Relaxed surfaces of ErNiIn (P-62m)

Miller indices refer to the conventional cell with roughly a = 7.4 Å, c = 3.7 Å. A slab's termination, or an adsorbate's site, needn't be the most stable one. Unless it was free, the lattice is the bulk crystal's, which may come from another functional.

A (11-21) slab (12 Er, 12 In and 12 Ni atoms), relaxed in r2SCAN with the first 18 atoms held:
36
Lattice="8.2533 0 0 -1.63 8.0907 0 0 0 24.4289" pbc="T T F"
Ni 7.456 2.386 10.254
Ni 0.867 7.78 10.254
Er 5.271 0.494 10.488
Er -0.556 5.265 10.488
In 5.003 3.535 10.922
In 2.477 5.603 10.922
Er 1.977 2.415 11.092
In 0.044 0.054 11.532
Ni 4.993 6.1 11.561
Ni 4.161 1.722 12.868
Ni 0.867 4.419 12.868
Er 6.936 2.528 13.102
Er 1.108 7.299 13.102
In 6.667 5.568 13.536
In 4.142 7.636 13.536
Er 3.641 4.448 13.706
In 1.709 2.087 14.146
Ni 0.034 0.042 14.175
Ni 5.645 0.4 7.975
Er 6.033 3.165 8.04
Ni -0.723 5.612 7.975
Er 1.912 6.539 8.04
In 3.286 1.591 8.19
In 0.911 3.536 8.19
Er 0.295 0.361 8.577
In 4.992 6.098 8.7
Ni 3.345 4.086 8.935
Ni 5.839 3.803 15.5
Ni 2.575 6.475 15.5
Er 4.418 1.345 15.646
Er 0.447 4.596 15.646
Er 5.33 6.511 16.18
In 7.529 1.679 16.282
In 0.159 7.712 16.282
Ni 1.815 2.217 16.677
In 3.412 4.168 16.824

A (20-21) slab (30 Er, 30 In and 30 Ni atoms), relaxed in r2SCAN with the first 28 atoms held:
90
Lattice="10.456 0 0 5.2552 13.8011 0 0 0 27.3758" pbc="T T F"
Ni 11.797 4.446 11.672
Er 8.95 4.989 11.703
Ni 9.197 11.346 11.672
Er 6.349 11.89 11.703
In 5.904 4.239 12.478
In 13.76 11.14 12.478
Ni 1.341 0.505 13.285
Er 3.121 2.793 13.254
Ni 9.197 7.406 13.285
Er 10.977 9.694 13.254
Er 8.95 0.139 13.688
In 5.904 1.218 13.715
Ni 7.883 2.971 13.688
In 10.526 2.96 13.661
Er 6.349 7.04 13.688
In 3.304 8.119 13.715
Ni 5.282 9.871 13.688
In 7.925 9.86 13.661
Ni 3.969 5.436 14.091
Er 11.577 5.98 14.122
Ni 11.824 12.336 14.091
Er 8.977 12.88 14.122
In 8.532 5.229 14.897
In 5.932 12.13 14.897
Ni 3.969 1.496 15.704
Er 5.749 3.783 15.673
Ni 11.824 8.396 15.704
Er 13.604 10.684 15.673
In 8.433 9.025 7.812
Er 8.325 0.831 8.581
Er 5.643 7.647 8.586
In 8.435 6.087 8.656
In 12.97 7.855 8.735
In 5.872 12.996 8.743
In 5.148 0.986 8.753
Ni 3.844 5.543 8.768
Ni 11.793 12.525 8.784
Ni 10.38 7.771 8.923
Ni 2.522 0.856 8.985
Er 11.385 5.03 9.014
Er 8.817 11.985 9
Ni 6.551 10.35 9.236
Ni 8.997 3.55 9.412
Er 6.252 4.033 9.367
Er 14.131 10.938 9.354
In 3.255 3.2 9.924
In 11.106 10.122 9.893
Er 10.94 1.762 10.803
Ni 6.517 6.394 10.81
Ni 14.377 13.306 10.78
Er 8.348 8.654 10.903
Ni 5.249 2.025 11.239
Ni 13.104 8.929 11.217
In 7.88 1.962 11.294
Er 3.716 6.044 11.296
In 11.168 7.149 11.339
In 5.283 8.899 11.273
Er 11.573 12.938 11.305
In 3.305 0.25 11.362
In 2.66 3.937 16.036
In 10.514 10.854 16.017
Er 1.13 1.122 16.072
In 8.55 2.223 16.079
Er 8.989 8.031 16.077
In 5.925 9.132 16.106
Ni 7.877 10.887 16.135
Ni 10.492 4.017 16.162
Er 3.789 6.928 16.467
Er 6.379 0.049 16.577
Ni 6.655 6.441 16.576
Ni 14.49 13.352 16.585
In 11.225 6.22 17.479
In 8.584 13.095 17.453
Ni 6.658 2.666 17.959
Er 8.42 4.845 18.016
Er 5.773 11.731 18.013
Ni 4.02 9.394 18.139
Er 3.881 2.196 18.361
Er 11.704 9.14 18.374
Ni 10.712 11.849 18.387
Ni 2.832 4.899 18.461
Ni 1.269 0.635 18.594
In 11.274 3.253 18.637
Ni 9.196 7.601 18.606
In 8.666 10.214 18.629
In 13.235 11.845 18.642
In 5.408 4.937 18.716
Er 8.975 1.076 18.788
Er 6.473 7.957 18.799
In 3.467 7.14 19.557

A (10-11) slab (12 Er, 12 In and 12 Ni atoms), relaxed in r2SCAN with the first 14 atoms held:
36
Lattice="7.3742 0 0 3.6871 7.3839 0 0 0 27.815" pbc="T T F"
In 0.942 1.379 11.665
Ni 3.687 0.949 11.914
Er 3.026 3.721 12.448
Ni 7.374 3.721 12.448
Ni 3.687 6.492 12.983
In 8.317 6.063 13.232
Er 5.861 1.454 13.764
In 5.49 4.651 14.051
Er 2.174 0.464 14.339
In 8.317 3.239 14.87
Ni 3.687 2.81 15.12
Er 3.026 5.581 15.654
Ni 7.374 5.581 15.654
Ni 7.374 0.969 16.188
In 5.469 0.729 7.799
Er 5.855 4.089 8.148
In 4.547 6.941 8.467
Ni 7.204 6.522 8.807
Ni 7.35 1.915 9.189
Er 2.954 1.814 9.319
In 8.447 4.258 9.766
Ni 3.787 4.583 9.822
Er 9.573 6.936 10.658
In 5.494 2.731 10.88
Er 5.91 5.95 11.141
In 4.619 0.546 16.395
Er 5.881 3.356 16.921
In 5.482 6.555 17.209
Er 2.149 2.295 17.554
Ni 3.791 4.701 18.304
In 8.478 5.077 18.263
Er 6.669 0.129 18.725
Ni 3.697 0.042 18.805
Ni 7.095 2.942 19.151
In 4.536 2.324 19.625
Er 5.889 5.195 19.886

A (11-20) slab (9 Er, 9 In and 9 Ni atoms), relaxed in r2SCAN with the first 9 atoms held:
27
Lattice="3.7063 0 0 0 12.7726 0 0 0 25.4812" pbc="T T F"
In 1.853 6.386 11.327
Er 0 3.766 11.699
Er 0 9.007 11.699
Er 0 0 12.551
Ni 1.853 2.129 13.212
Ni 0 6.386 13.212
Ni 1.853 10.644 13.212
In 1.853 4.754 14.154
In 1.853 8.018 14.154
In 1.853 0 7.702
Er 0 2.749 8.197
Er 0 10.024 8.197
Er 0 6.386 8.856
Ni 1.853 4.261 9.494
Ni 1.853 8.512 9.494
Ni 0 0 9.597
In 1.853 1.633 10.493
In 1.853 11.14 10.493
In 1.853 0 15.036
Er 0 2.621 15.349
Er 0 10.151 15.349
Er 0 6.386 16.238
Ni 1.853 4.139 16.717
Ni 1.853 8.634 16.717
Ni 0 0 16.98
In 1.853 1.673 17.817
In 1.853 11.1 17.817
